Relaxed point defects in AgZnInTe3 (Cm)

Each is one defect in a periodic cell, named by the atoms that it adds and removes. Nearby atoms may have rearranged, and its site needn't be the most stable one. Unless it was free, the lattice is the bulk crystal's, which may come from another functional.

Zn in place of one Te atom (Ag8In8Te23Zn9, charge -3, atomic moments summing to 0.6 μB), loosely relaxed in r2SCAN+rVV10:
48
Lattice="2.729 8.8944 -5.753 2.729 -8.8944 -5.753 -12.095 0 -5.7173" pbc="T T T"
In -5.867 -1.875 -13.576
In -5.843 1.883 -13.577
Te -6.567 -4.201 -11.894
Te -6.564 4.201 -11.891
Zn -6.033 0.006 -11.824
Te 0.807 -2.173 -11.738
Te 0.813 2.174 -11.737
Ag -9.316 -4.28 -11.533
Ag -2.015 -2.039 -11.512
Ag -2.005 2.061 -11.526
Ag -9.314 4.273 -11.53
Ag -8.45 -0.009 -11.044
Te -3.622 0.019 -10.504
Te -2.613 -4.349 -10.019
Te -2.618 4.356 -10.014
Zn -5.212 -4.337 -9.614
Zn -5.216 4.344 -9.606
Zn -6.265 -0.001 -9.451
Zn 2.307 -2.058 -9.423
Zn 2.308 2.057 -9.418
In -1.087 -0.012 -8.678
Te -5.787 -6.599 -8.372
Te -5.802 6.605 -8.36
Te 1.517 -4.43 -8.28
Te 1.518 4.428 -8.277
Te -5.944 -2.271 -8.055
Te -5.948 2.272 -8.053
Te 1.956 -0.003 -7.827
In -1.234 -4.42 -7.594
In -8.706 -2.378 -7.622
In -8.709 2.377 -7.623
In -1.232 4.419 -7.594
Te -1.798 -2.059 -6.234
Te -1.797 2.055 -6.239
Te -9.297 -0.001 -6.106
Ag -4.496 -2.295 -5.661
Ag -12.079 0.001 -5.724
Ag -4.492 2.298 -5.664
Te 2.054 6.562 -4.451
Te 2.057 -6.565 -4.444
Te 1.991 -2.124 -4.283
Te -5.332 0.001 -4.321
Te 1.993 2.114 -4.287
Zn -0.608 -2.23 -3.884
Zn -0.609 2.228 -3.888
Zn -7.899 -0.002 -3.819
Te -1.218 0 -2.499
In -3.957 -0.001 -1.926

In in place of one Te atom (Ag8In9Te23Zn8, charge +3), loosely relaxed in r2SCAN+rVV10:
48
Lattice="2.729 8.8944 -5.753 2.729 -8.8944 -5.753 -12.095 0 -5.7173" pbc="T T T"
Zn -3.084 -0.001 -15.23
In -5.915 -2.201 -13.498
In -5.912 2.197 -13.5
In 2.123 0.002 -12.694
Te -6.595 -4.411 -11.86
Te -6.597 0 -11.878
Te -6.593 4.406 -11.859
Te 0.799 -2.265 -11.798
Te 0.799 2.266 -11.795
Ag 5.334 0 -11.557
Ag -9.322 0 -11.526
Ag -9.311 -4.432 -11.439
Ag -1.964 -2.256 -11.432
Ag -1.967 2.265 -11.433
Ag -9.307 4.435 -11.436
Te -2.681 0.004 -10.074
Te -2.692 -4.532 -10.049
Te -2.696 4.536 -10.045
Zn -5.243 -4.494 -9.601
Zn -5.218 -0.002 -9.64
Zn -5.247 4.491 -9.595
Zn 2.181 -2.265 -9.497
Zn 2.182 2.267 -9.494
Te -5.955 -2.203 -8.323
Te 1.566 0 -8.257
Te -5.957 2.199 -8.321
Te -5.846 -6.654 -8.192
Te 1.566 -4.455 -8.177
Te 1.568 4.457 -8.174
Te -5.849 6.653 -8.189
In -8.721 -2.312 -7.771
In -1.168 0 -7.778
In -8.722 2.306 -7.771
In -1.171 -4.47 -7.736
In -1.169 4.47 -7.737
Te -9.358 -0.003 -6.185
Te -1.865 -2.214 -6.14
Te -1.866 2.215 -6.141
Ag -4.555 -2.484 -6.027
Ag -4.556 2.483 -6.027
In -5.895 -0.002 -5.543
Te 1.985 -6.656 -4.356
Te 1.969 -2.201 -4.389
Te 1.97 2.202 -4.39
Te 1.985 6.657 -4.356
Zn -0.553 -2.339 -3.839
Zn -0.552 2.341 -3.84
Te -1.072 0.001 -2.658

In in place of one Te atom (Ag8In9Te23Zn8, charge -1), relaxed in r2SCAN+rVV10:
48
Lattice="2.729 8.8944 -5.753 2.729 -8.8944 -5.753 -12.095 0 -5.7173" pbc="T T T"
Zn -2.497 -0.001 -15.249
In -6.138 -2.02 -13.429
In -6.132 2.017 -13.431
Te -6.472 -4.46 -11.885
Te 0.799 -2.203 -11.919
Te 0.804 2.205 -11.919
Te -6.467 4.458 -11.886
Ag -9.191 -4.451 -11.639
Ag -1.974 -2.174 -11.579
In -6.596 0 -11.553
Ag -1.967 2.186 -11.585
Ag -9.186 4.459 -11.642
Te -2.681 -4.389 -10.055
Te -2.76 0.009 -10.066
Te -2.683 4.393 -10.052
Te -9.938 -2.319 -10.031
Te -9.927 2.323 -10.035
Zn 2.23 -2.223 -9.677
Zn 2.235 2.223 -9.676
Zn -5.251 -4.508 -9.524
Zn -5.253 4.51 -9.522
Zn -5.321 0.001 -9.338
Te 1.587 -4.442 -8.325
Te 1.622 0 -8.3
Te 1.583 4.438 -8.323
Te -6.008 -6.699 -8.249
Te -6.012 6.7 -8.247
Te -5.749 -2.307 -8.09
Te -5.75 2.307 -8.09
In -1.162 -4.465 -7.765
In -1.169 0 -7.814
In -1.166 4.464 -7.76
In -8.494 -2.217 -7.646
In -8.494 2.213 -7.642
Te -1.788 -2.221 -6.128
Te -9.273 -0.003 -6.093
Te -1.788 2.219 -6.125
Ag -12.046 -0.001 -5.718
Ag 2.437 -0.001 -5.653
Ag -4.521 -2.271 -5.623
Ag -4.521 2.273 -5.625
Te 2.023 -6.596 -4.462
Te 2.018 6.597 -4.461
Te -5.397 0.001 -4.339
Zn -0.426 -2.215 -3.841
Zn -0.415 2.213 -3.845
Te -1.109 0 -2.525
In -3.885 0 -2.04

In in place of one Te atom (Ag8In9Te23Zn8, charge -3), relaxed in r2SCAN+rVV10:
48
Lattice="2.729 8.8944 -5.753 2.729 -8.8944 -5.753 -12.095 0 -5.7173" pbc="T T T"
In -5.891 -1.891 -13.467
In -5.897 1.895 -13.472
Te -6.495 -4.306 -11.904
Te -6.492 4.31 -11.901
Te 0.832 -2.184 -11.778
Te 0.83 2.185 -11.777
In -6.904 0.002 -11.722
Ag -9.221 -4.348 -11.633
Ag -9.218 4.35 -11.631
Ag -1.976 -2.153 -11.53
Ag -1.976 2.158 -11.533
Ag -9.356 8.892 -11.464
Ag -9.531 0.001 -11.046
Te -3.33 0.003 -10.402
Te -9.976 -6.553 -10.171
Te -9.972 6.553 -10.166
Te -2.629 -4.403 -10.019
Te -2.625 4.406 -10.017
Zn -5.223 -4.414 -9.599
Zn -5.216 4.419 -9.598
Zn 2.366 -2.135 -9.523
Zn 2.365 2.132 -9.519
Zn -5.725 0 -9.433
In -1.029 -0.001 -8.564
Te -5.84 -6.629 -8.323
Te 1.488 -4.39 -8.291
Te 1.493 4.393 -8.29
Te -5.837 6.631 -8.32
Te -5.884 -2.29 -8.088
Te -5.884 2.294 -8.092
Te 1.95 -0.002 -7.992
In -1.248 -4.399 -7.611
In -8.634 -2.299 -7.605
In -8.634 2.303 -7.607
In -1.242 4.401 -7.61
Te -1.791 -2.04 -6.228
Te -1.791 2.043 -6.228
Te -9.296 0.001 -6.094
Ag -4.497 -2.265 -5.677
Ag -4.497 2.271 -5.681
Te -5.356 0.003 -4.326
Te 1.943 -2.361 -4.205
Te 1.941 2.362 -4.207
Zn -0.644 -2.257 -3.852
Zn -0.646 2.261 -3.851
Zn -7.915 0.001 -3.788
Te -1.194 0.002 -2.503
In -3.941 0.001 -1.958

In in place of one Te atom (Ag8In9Te23Zn8, charge +2, atomic moments summing to 0.5 μB), loosely relaxed in r2SCAN+rVV10:
48
Lattice="2.729 8.8944 -5.753 2.729 -8.8944 -5.753 -12.095 0 -5.7173" pbc="T T T"
In -5.892 -2.188 -13.519
In -5.891 2.183 -13.519
In 2.275 0.001 -12.461
Te -6.565 -4.413 -11.876
Te -6.596 -0.003 -11.877
Te -6.565 4.407 -11.875
Te 0.766 -2.251 -11.803
Te 0.77 2.253 -11.796
Ag -2.028 -2.272 -11.48
Ag -2.026 2.273 -11.481
Ag -9.276 -4.468 -11.437
Ag -9.275 4.473 -11.433
Te -2.708 -4.563 -10.071
Te 4.664 -2.22 -10.11
Te -2.716 0.001 -10.094
Te 4.668 2.222 -10.111
Te -2.714 4.563 -10.071
Zn -5.271 -4.477 -9.555
Zn -5.252 -0.001 -9.596
Zn 2.128 -2.3 -9.496
Zn 2.135 2.308 -9.49
Zn -5.276 4.468 -9.55
Te -5.859 -6.698 -8.254
Te -5.976 -2.195 -8.28
Te 1.546 0.003 -8.27
Te -5.98 2.187 -8.274
Te -5.859 6.694 -8.255
Te 1.569 -4.49 -8.17
Te 1.572 4.498 -8.167
In -1.177 -4.513 -7.77
In -1.195 -0.001 -7.803
In -1.175 4.515 -7.775
In -8.746 -2.222 -7.715
In -8.75 2.212 -7.712
Te -1.827 -2.253 -6.181
Te -1.821 2.256 -6.186
Te -9.593 -0.007 -6.142
Ag -4.529 -2.399 -5.998
Ag -4.522 2.403 -6.001
Ag 2.762 -0.001 -5.819
In -5.629 0.003 -5.04
Te 2.013 -2.221 -4.395
Te 2.018 2.221 -4.396
Zn -0.504 -2.341 -3.875
Zn -8.122 -0.001 -3.925
Zn -0.499 2.353 -3.879
Te -1.236 0.007 -2.843
Ag -0.344 -0.001 -0.198

In in place of one Ag atom (Ag7In9Te24Zn8, charge +2), loosely relaxed in r2SCAN+rVV10:
48
Lattice="2.729 8.8944 -5.753 2.729 -8.8944 -5.753 -12.095 0 -5.7173" pbc="T T T"
In -6.64 -0.002 -17.18
Zn -2.484 -0.003 -15.234
In -5.81 -2.196 -13.412
In -5.811 2.193 -13.414
Te 0.821 -2.252 -11.889
Te 0.819 2.246 -11.889
Te -6.559 -4.427 -11.844
Te -6.592 -0.001 -11.832
Te -6.561 4.421 -11.845
Ag -9.297 -4.4 -11.543
Ag -1.919 -2.224 -11.498
Ag -9.334 -0.002 -11.49
Ag -1.922 2.224 -11.501
Ag -9.299 4.398 -11.547
Te -2.677 -4.445 -10.081
Te -2.686 -0.001 -10.091
Te -2.677 4.443 -10.083
Zn 2.103 -2.186 -9.591
Zn 2.102 2.178 -9.592
Zn -5.204 -4.411 -9.534
Zn -5.217 -0.001 -9.535
Zn -5.205 4.404 -9.535
Te 1.54 -4.415 -8.258
Te 1.539 4.409 -8.261
Te -5.83 -6.654 -8.237
Te -5.863 -2.209 -8.211
Te 1.541 -0.003 -8.235
Te -5.86 2.205 -8.206
Te -5.829 6.648 -8.236
In -1.221 -4.414 -7.751
In -8.611 -2.3 -7.767
In -1.229 -0.002 -7.757
In -8.607 2.295 -7.764
In -1.222 4.407 -7.752
Te -1.903 -2.207 -6.106
Te -9.279 -0.002 -6.104
Te -1.899 2.203 -6.103
Ag -4.642 -2.235 -5.749
Ag -4.637 2.235 -5.744
Te 1.986 -2.226 -4.355
Te 1.993 2.223 -4.353
Te 2.001 -6.596 -4.321
Te -5.414 -0.001 -4.348
Te 2.003 6.593 -4.32
Zn -0.549 -2.296 -3.831
Zn -0.541 2.295 -3.83
Te -1.224 -0.001 -2.504
In -4.042 -0.003 -1.961

In in place of one Ag atom (Ag7In9Te24Zn8, charge +1, atomic moments summing to 0.6 μB), relaxed in r2SCAN+rVV10:
48
Lattice="2.729 8.8944 -5.753 2.729 -8.8944 -5.753 -12.095 0 -5.7173" pbc="T T T"
Zn -2.491 -0.002 -15.248
In -5.846 -2.23 -13.39
In -5.846 2.225 -13.39
Te 0.824 -2.229 -11.871
Te 0.821 2.226 -11.865
Te -6.56 -4.47 -11.824
Te -6.583 -0.002 -11.819
Te -6.558 4.464 -11.822
Ag -9.298 -4.43 -11.529
Ag -1.918 -2.221 -11.49
Ag -9.327 -0.002 -11.493
In 5.417 -0.006 -11.508
Ag -1.924 2.218 -11.494
Ag -9.295 4.427 -11.527
Te -2.674 -4.471 -10.108
Te -2.684 -0.002 -10.076
Te -2.672 4.467 -10.107
Te 4.68 -2.362 -9.969
Te 4.685 2.355 -9.974
Zn 2.089 -2.221 -9.553
Zn 2.094 2.218 -9.551
Zn -5.197 -4.451 -9.536
Zn -5.22 -0.001 -9.53
Zn -5.194 4.451 -9.534
Te -5.854 -6.668 -8.219
Te 1.52 -4.446 -8.237
Te -5.837 -2.232 -8.233
Te 1.535 -0.002 -8.233
Te -5.837 2.231 -8.234
Te 1.523 4.441 -8.234
Te -5.853 6.666 -8.215
In -1.239 -4.457 -7.763
In -8.583 -2.276 -7.766
In -8.582 2.272 -7.767
In -1.236 4.449 -7.762
In -1.221 -0.002 -7.743
Te -1.897 -2.238 -6.138
Te -9.161 0 -6.141
Te -1.898 2.233 -6.136
Ag -4.635 -2.201 -5.76
Ag -4.637 2.197 -5.762
Te 2.008 -2.228 -4.358
Te 2.01 2.224 -4.358
Te -5.424 -0.002 -4.318
Zn -0.537 -2.317 -3.872
Zn -0.535 2.311 -3.872
Te -1.261 -0.004 -2.713
In -3.985 0.001 -1.976

In in place of one Zn atom (Ag8In9Te24Zn7, charge -1), relaxed in r2SCAN+rVV10:
48
Lattice="2.729 8.8944 -5.753 2.729 -8.8944 -5.753 -12.095 0 -5.7173" pbc="T T T"
Te -7.326 -2.219 -15.736
Te -7.326 2.22 -15.742
In -4.368 0.005 -15.036
In -5.807 -2.37 -13.375
In -5.815 2.37 -13.377
Te 0.955 -2.15 -11.899
Te -6.53 0 -11.859
Te 0.958 2.146 -11.901
Te -6.564 -4.577 -11.79
Te -6.569 4.576 -11.79
Ag -9.273 -0.001 -11.457
Ag -1.751 -2.259 -11.4
Ag -1.742 2.257 -11.388
Te -2.59 -4.511 -10.083
Te -2.641 -0.002 -10.098
Te -2.583 4.51 -10.078
Zn 2.215 -2.217 -9.566
Zn -5.205 0 -9.577
Zn 2.216 2.214 -9.566
Zn -5.123 -4.397 -9.521
Zn -5.119 4.392 -9.529
Te 1.545 -4.464 -8.294
Te 1.547 4.455 -8.289
Te -5.781 -2.199 -8.235
Te 1.576 -0.002 -8.227
Te -5.777 2.199 -8.233
Te -5.767 -6.445 -8.054
Te -5.761 6.45 -8.07
In -8.548 -2.279 -7.89
In -8.543 2.274 -7.886
In -1.184 -0.004 -7.762
In -1.204 -4.468 -7.706
In -1.202 4.465 -7.699
Te -9.194 -0.002 -6.408
Te -1.913 -2.207 -6.127
Te -1.907 2.203 -6.125
Ag 2.773 -4.547 -5.842
Ag 2.766 4.547 -5.834
Ag -4.665 -2.022 -5.681
Ag -11.988 -0.001 -5.747
Ag -4.656 2.019 -5.679
Te 2.005 -2.295 -4.456
Te 2.009 2.29 -4.452
Te -5.812 0.001 -4.252
Zn -0.529 -2.209 -3.849
Zn -0.525 2.195 -3.845
Te -1.159 -0.007 -2.506
In -3.974 -0.004 -2.26

In in place of one Zn atom (Ag8In9Te24Zn7, charge -2, atomic moments summing to 0.6 μB), relaxed in r2SCAN+rVV10:
48
Lattice="2.729 8.8944 -5.753 2.729 -8.8944 -5.753 -12.095 0 -5.7173" pbc="T T T"
Te -7.321 -2.217 -15.758
In -4.361 0.016 -14.992
In -5.807 -2.306 -13.369
In -5.795 2.291 -13.375
Te 0.962 -2.146 -11.908
Te 0.964 2.145 -11.905
Te -6.577 -4.503 -11.768
Te -6.589 -0.019 -11.773
Te -6.584 4.484 -11.754
Ag -1.743 -2.234 -11.434
Ag -9.317 0.006 -11.39
Ag -1.739 2.248 -11.427
Te -2.565 -4.489 -10.107
Te -2.646 0.005 -10.123
Te 4.772 2.228 -10.06
Te -2.576 4.491 -10.09
Zn 2.226 -2.204 -9.578
Zn 2.232 2.208 -9.578
Zn -5.103 -4.339 -9.546
Zn -5.218 -0.005 -9.527
Zn -5.115 4.339 -9.536
Te 1.536 -4.453 -8.316
Te 1.539 4.452 -8.307
Te -5.745 -2.188 -8.204
Te 1.593 0.002 -8.223
Te -5.763 2.181 -8.204
Te -5.723 -6.399 -8.102
Te -5.751 6.41 -8.098
In -8.567 -2.336 -7.88
In -8.571 2.302 -7.865
In -1.175 -0.004 -7.794
In -1.21 -4.462 -7.712
In -1.205 4.455 -7.705
Te -9.125 -0.015 -6.365
Te -1.926 -2.198 -6.145
Te -1.923 2.189 -6.141
Ag 2.764 -4.531 -5.864
Ag 2.76 4.538 -5.848
Ag -4.669 -2.022 -5.65
Ag -11.909 0.003 -5.746
Ag -4.67 2.016 -5.657
Te 1.951 -2.302 -4.484
Te 1.956 2.304 -4.463
Te -5.811 -0.001 -4.222
Zn -0.558 -2.201 -3.862
Zn -0.559 2.194 -3.857
Te -1.145 -0.003 -2.49
In -3.953 -0.001 -2.255

In in place of one Zn atom (Ag16In17Te48Zn15, charge +1), relaxed in r2SCAN+rVV10:
96
Lattice="5.4581 8.8944 -11.5059 -5.4581 8.8944 11.5059 12.095 8.8944 5.7173" pbc="T T T"
Te 8.916 11.242 -8.182
In 6.119 11.131 -7.723
Te 5.524 8.894 -6.109
Te 5.51 13.361 -6.107
Te 12.931 15.564 -6.143
Ag 2.761 8.894 -5.761
Ag 2.748 13.338 -5.761
Te 9.418 13.36 -4.333
Zn 6.873 8.891 -3.805
Zn 6.872 13.33 -3.814
Zn 14.27 15.562 -3.839
Te 6.226 6.668 -2.512
Te 6.227 11.114 -2.51
Te 13.641 13.339 -2.536
Te 6.23 15.564 -2.519
Te 13.647 17.786 -2.534
In 3.478 6.685 -1.997
In 3.48 11.099 -1.996
In 10.897 13.33 -2.003
In 3.485 15.494 -2.041
In 10.899 17.786 -2.012
Te 2.711 17.785 -0.5
Te 2.788 4.46 -0.375
Te 2.796 8.892 -0.367
Te 10.204 11.112 -0.392
Te 2.788 13.324 -0.374
Te 10.227 15.561 -0.393
Te 10.232 20.01 -0.391
Ag 7.477 15.51 -0.055
Ag 0.034 4.461 -0.011
Ag 0.043 8.894 0.006
Ag 7.449 11.109 -0.029
Ag 0.032 13.329 -0.012
Te 6.687 8.891 1.4
Te 6.694 13.332 1.408
Te 14.104 15.565 1.386
Te 6.858 17.786 1.385
Te 14.106 20.01 1.389
Zn 4.153 4.515 1.904
Zn 4.146 8.892 1.925
Zn 11.538 11.117 1.914
Zn 4.153 13.268 1.905
Zn 11.559 15.555 1.914
In 4.145 17.784 1.93
Zn 11.561 20.017 1.917
Te 10.89 8.89 3.209
Te 10.913 13.338 3.221
Te 10.946 17.785 3.223
Te 10.914 22.234 3.22
Te 3.49 6.687 3.25
Te 3.493 11.095 3.254
Te 3.458 15.434 3.325
In 8.143 8.891 3.74
In 8.168 13.326 3.744
In 8.169 22.248 3.744
In 0.738 6.677 3.761
In 0.739 11.109 3.759
In 0.661 15.549 3.784
In 8.229 17.787 3.825
Te 0.06 8.895 5.385
Te 7.476 11.114 5.362
Te 0.053 13.318 5.399
Te 7.48 15.551 5.366
Te 7.48 20.024 5.366
Ag 4.719 6.677 5.731
Ag -2.696 8.894 5.738
Ag 12.053 8.893 5.711
Ag 4.724 11.107 5.735
Ag -2.709 13.342 5.745
Ag 4.739 15.552 5.795
Ag 4.739 20.02 5.793
Te 11.365 11.131 7.128
Te 11.37 15.568 7.142
Te 11.37 20.01 7.14
Te 11.363 24.444 7.131
Te 3.959 8.891 7.167
Te 3.96 13.317 7.174
Te 3.96 17.786 7.169
Zn 1.413 8.892 7.678
Zn 8.814 11.114 7.665
Zn 1.414 13.344 7.693
Zn 8.826 15.561 7.674
Zn 8.826 20.01 7.673
Te 0.773 11.113 8.992
Te 8.184 13.337 8.97
Te 8.182 17.786 8.969
In -1.973 11.183 9.466
In 5.441 13.345 9.502
In 5.438 17.785 9.503
Te 4.747 15.563 11.112
Ag 2.025 11.17 11.455
Ag 1.991 15.568 11.475
Te 1.237 13.347 12.915
Te 8.625 15.568 12.875
Te 8.623 20.007 12.877
Zn 6.081 15.56 13.418

Zn in place of one Ag atom (Ag15In16Te48Zn17, charge +1), relaxed in r2SCAN+rVV10:
96
Lattice="5.4581 8.8944 -11.5059 -5.4581 8.8944 11.5059 12.095 8.8944 5.7173" pbc="T T T"
Zn 5.444 8.895 -11.449
Te 8.975 11.126 -8.272
In 6.245 11.104 -7.729
Te 5.519 13.334 -6.151
Te 12.92 15.548 -6.153
Te 5.514 8.896 -6.128
Ag 2.756 8.897 -5.755
Ag 10.164 15.556 -5.772
Te 9.415 13.337 -4.33
Zn 14.267 15.584 -3.866
Zn 6.876 8.895 -3.819
Zn 6.861 13.34 -3.825
Te 13.66 13.352 -2.553
Te 6.227 6.673 -2.519
Te 6.227 11.117 -2.517
Te 6.202 15.575 -2.517
Te 13.648 17.789 -2.535
In 3.478 6.687 -1.999
In 3.478 11.102 -1.996
In 10.904 13.345 -2.002
In 3.451 15.535 -2.005
In 10.886 17.788 -2.016
Te 2.801 4.462 -0.375
Te 2.796 8.894 -0.365
Te 10.225 11.108 -0.377
Te 2.803 13.329 -0.375
Te 10.207 15.568 -0.395
Te 2.685 17.789 -0.372
Te 10.206 20.006 -0.394
Ag 0.046 4.446 -0.029
Ag 0.028 8.894 -0.013
Ag 7.46 11.12 -0.035
Ag 0.047 13.347 -0.029
Ag 7.447 15.566 -0.036
Te 6.721 8.894 1.403
Te 6.692 13.342 1.39
Te 14.1 15.565 1.384
Te 6.65 17.785 1.379
Te 14.101 20.016 1.387
Zn 4.15 4.459 1.926
Zn 4.159 8.894 1.929
Zn 11.563 11.127 1.932
Zn 4.15 13.33 1.926
Zn 11.554 15.575 1.906
Zn 4.105 17.788 1.931
Zn 11.554 20 1.907
Te 3.507 6.674 3.237
Te 3.506 11.115 3.237
Te 10.908 13.351 3.213
Te 3.513 15.557 3.234
Te 10.891 17.787 3.218
Te 10.909 22.225 3.213
Te 10.943 8.892 3.326
In 0.756 6.677 3.748
In 0.755 11.114 3.746
In 8.158 13.358 3.726
In 8.133 17.787 3.719
In 8.158 22.219 3.727
In 8.128 8.894 3.773
In 0.784 15.581 3.777
Te 0.069 8.896 5.37
Te 7.465 11.136 5.354
Te 0.06 13.351 5.354
Te 7.471 15.566 5.354
Te 7.474 20.008 5.354
Ag -2.701 4.446 5.742
Ag -2.688 8.897 5.725
Ag 4.707 11.126 5.733
Ag -2.702 13.346 5.74
Ag 4.715 15.561 5.733
Ag 4.719 20.017 5.732
Te 11.405 11.071 7.094
Te 11.38 15.548 7.127
Te 11.379 20.03 7.125
Te 11.403 24.509 7.094
Te 3.958 8.895 7.155
Te 3.957 13.343 7.176
Te 3.962 17.79 7.155
Zn 8.811 11.099 7.64
Zn 1.411 8.896 7.677
Zn 1.402 13.343 7.68
Zn 8.83 15.563 7.651
Zn 8.83 20.011 7.652
Te 0.741 11.11 8.99
Te 8.202 13.33 8.956
Te 8.188 17.786 8.958
In -2.009 11.149 9.501
In 5.446 13.334 9.504
In 5.438 17.788 9.49
Te 4.766 15.573 11.127
Ag 1.987 11.113 11.47
Ag 2 15.562 11.471
Te 1.235 13.34 12.897
Te 8.639 15.573 12.876
Te 8.639 20.008 12.877
Zn 6.105 15.553 13.435

Zn in place of one In atom (Ag16In15Te48Zn17, charge -1), relaxed in r2SCAN+rVV10:
96
Lattice="5.4581 8.8944 -11.5059 -5.4581 8.8944 11.5059 12.095 8.8944 5.7173" pbc="T T T"
Te 8.966 11.108 -8.276
In 6.219 11.118 -7.757
Te 12.944 15.545 -6.161
Te 5.524 8.894 -6.136
Te 5.517 13.336 -6.127
Ag 2.76 8.892 -5.764
Ag 2.746 13.328 -5.769
Ag 10.181 15.553 -5.78
Te 9.426 13.316 -4.358
Zn 14.28 15.557 -3.851
Zn 6.875 8.893 -3.831
Zn 6.877 13.344 -3.828
Te 13.64 13.326 -2.552
Te 6.221 6.671 -2.519
Te 6.22 11.116 -2.521
Te 6.239 15.563 -2.507
Te 13.638 17.786 -2.544
In 3.464 6.674 -2.003
In 3.465 11.11 -2.003
In 10.892 13.351 -2.014
In 3.485 15.566 -1.998
In 10.884 17.788 -2.006
Te 2.799 4.445 -0.38
Te 2.777 8.892 -0.376
Te 10.21 11.114 -0.4
Te 2.799 13.34 -0.382
Te 10.201 15.567 -0.392
Te 2.814 17.785 -0.368
Te 10.203 20.006 -0.386
Ag 0.032 4.455 -0.025
Ag 7.445 11.118 -0.027
Ag 0.033 13.334 -0.021
Ag 7.432 15.616 0.009
Ag 0.049 17.787 -0.012
Ag 7.432 19.958 0.016
Te 6.687 8.892 1.407
Te 6.701 13.343 1.405
Te 14.073 15.57 1.388
Te 14.075 20.005 1.388
Te 6.773 17.785 1.541
Zn 4.152 4.438 1.926
Zn 4.135 8.891 1.925
Zn 11.549 11.128 1.916
Zn 4.153 13.345 1.923
Zn 4.23 17.784 1.91
Zn 11.516 15.633 1.952
Zn 11.523 19.941 1.959
Te 3.493 6.664 3.235
Te 10.912 8.891 3.215
Te 3.494 11.12 3.232
Te 10.896 13.354 3.205
Te 3.51 15.568 3.232
Te 10.759 17.786 3.248
Te 10.899 22.221 3.208
In 0.737 6.664 3.75
In 8.159 8.893 3.747
Zn 8.163 17.788 3.734
In 0.738 11.121 3.75
In 8.144 13.421 3.768
In 0.763 15.562 3.752
In 8.146 22.154 3.769
Te 7.486 11.136 5.344
Te 7.517 15.697 5.285
Te 7.518 19.878 5.285
Te 0.071 8.893 5.377
Te 0.06 13.344 5.379
Ag -2.697 8.896 5.733
Ag 4.724 11.128 5.724
Ag -2.712 13.353 5.738
Ag 4.781 15.57 5.71
Ag 12.094 17.788 5.665
Ag 4.779 19.999 5.706
Te 11.376 11.121 7.132
Te 11.362 15.569 7.134
Te 3.962 17.785 7.146
Te 11.364 20.006 7.134
Te 11.376 24.455 7.137
Te 3.968 8.894 7.151
Te 3.966 13.359 7.15
Zn 8.786 15.571 7.595
Zn 8.787 20 7.596
Zn 1.418 8.893 7.684
Zn 8.823 11.12 7.654
Zn 1.417 13.334 7.682
Te 0.781 11.113 9.004
Te 8.182 13.35 8.952
Te 8.184 17.785 8.958
In -1.973 11.111 9.512
In 5.434 13.323 9.493
In 5.436 17.785 9.483
Te 4.752 15.561 11.106
Ag 1.988 15.563 11.479
Te 1.242 13.338 12.912
Te 8.643 15.563 12.89
Te 8.644 20.013 12.894
Zn 6.09 15.55 13.42

One Ag vacancy (Ag15In16Te48Zn16, charge -1), relaxed in r2SCAN+rVV10:
95
Lattice="5.4581 8.8944 -11.5059 -5.4581 8.8944 11.5059 12.095 8.8944 5.7173" pbc="T T T"
Te 8.923 11.108 -8.27
In 6.141 11.115 -7.825
Te 5.529 8.896 -6.139
Te 5.512 13.327 -6.145
Te 12.929 15.577 -6.14
Ag 2.77 8.894 -5.764
Ag 10.17 15.562 -5.771
Te 9.406 13.338 -4.331
Zn 14.366 15.574 -3.866
Zn 6.844 8.894 -3.832
Zn 6.847 13.343 -3.825
Te 13.653 13.354 -2.553
Te 6.212 6.67 -2.509
Te 6.208 11.118 -2.51
Te 6.192 15.568 -2.515
Te 13.632 17.787 -2.54
In 3.457 6.65 -1.976
In 3.455 11.142 -1.975
In 10.901 13.336 -2.001
In 3.436 15.636 -1.954
In 10.892 17.787 -1.996
Te 2.752 4.427 -0.371
Te 2.784 8.895 -0.367
Te 10.22 11.108 -0.376
Te 2.753 13.365 -0.37
Te 10.198 15.557 -0.381
Te 2.574 17.79 -0.351
Te 10.194 20.014 -0.379
Ag 0.008 8.891 0.006
Ag 7.453 11.113 -0.027
Ag 7.43 15.566 -0.029
Ag -0.035 4.299 0.078
Ag -0.033 13.491 0.078
Te 6.698 8.893 1.42
Te 6.678 13.336 1.408
Te 14.09 15.569 1.394
Te 6.635 17.787 1.389
Te 14.087 20.005 1.395
Zn 4.116 4.429 1.925
Zn 4.143 8.894 1.937
Zn 4.12 13.359 1.925
Zn 11.54 15.538 1.936
Zn 4.055 17.789 1.851
Zn 11.538 20.03 1.936
Zn 11.536 11.023 1.967
Te 3.489 6.664 3.24
Te 3.491 11.125 3.24
Te 10.908 13.31 3.238
Te 3.464 15.574 3.234
Te 10.878 17.784 3.221
Te 10.908 22.258 3.24
Te 10.984 8.889 3.416
In 8.223 8.891 3.732
In 8.158 13.316 3.746
In 0.682 15.57 3.681
In 8.117 17.785 3.725
In 8.156 22.256 3.747
In 0.734 6.663 3.756
In 0.735 11.127 3.754
Te 0.059 8.896 5.37
Te 7.474 11.101 5.365
Te 0.054 13.356 5.359
Te 7.464 15.556 5.352
Te 7.467 20.016 5.351
Ag -2.714 4.445 5.745
Ag -2.707 8.893 5.746
Ag 4.716 11.118 5.734
Ag -2.713 13.339 5.744
Ag 4.695 15.559 5.716
Ag 4.7 20.013 5.718
Te 11.413 10.844 7.036
Te 11.411 24.733 7.036
Te 11.376 15.523 7.121
Te 11.378 20.051 7.119
Te 3.951 8.894 7.174
Te 3.947 13.34 7.175
Te 3.946 17.785 7.161
Zn 8.909 11.107 7.641
Zn 1.398 8.896 7.689
Zn 1.389 13.341 7.68
Zn 8.825 15.558 7.655
Zn 8.828 20.016 7.654
Te 0.731 11.117 8.99
Te 8.192 13.326 8.954
Te 8.18 17.786 8.961
In 5.44 13.34 9.506
In 5.424 17.786 9.493
In -2.023 11.05 9.553
Te 4.762 15.57 11.13
Ag 1.967 11.116 11.478
Ag 1.995 15.567 11.481
Te 1.218 13.344 12.916
Te 8.63 15.561 12.904
Te 8.63 20.013 12.905
Zn 6.077 15.647 13.475
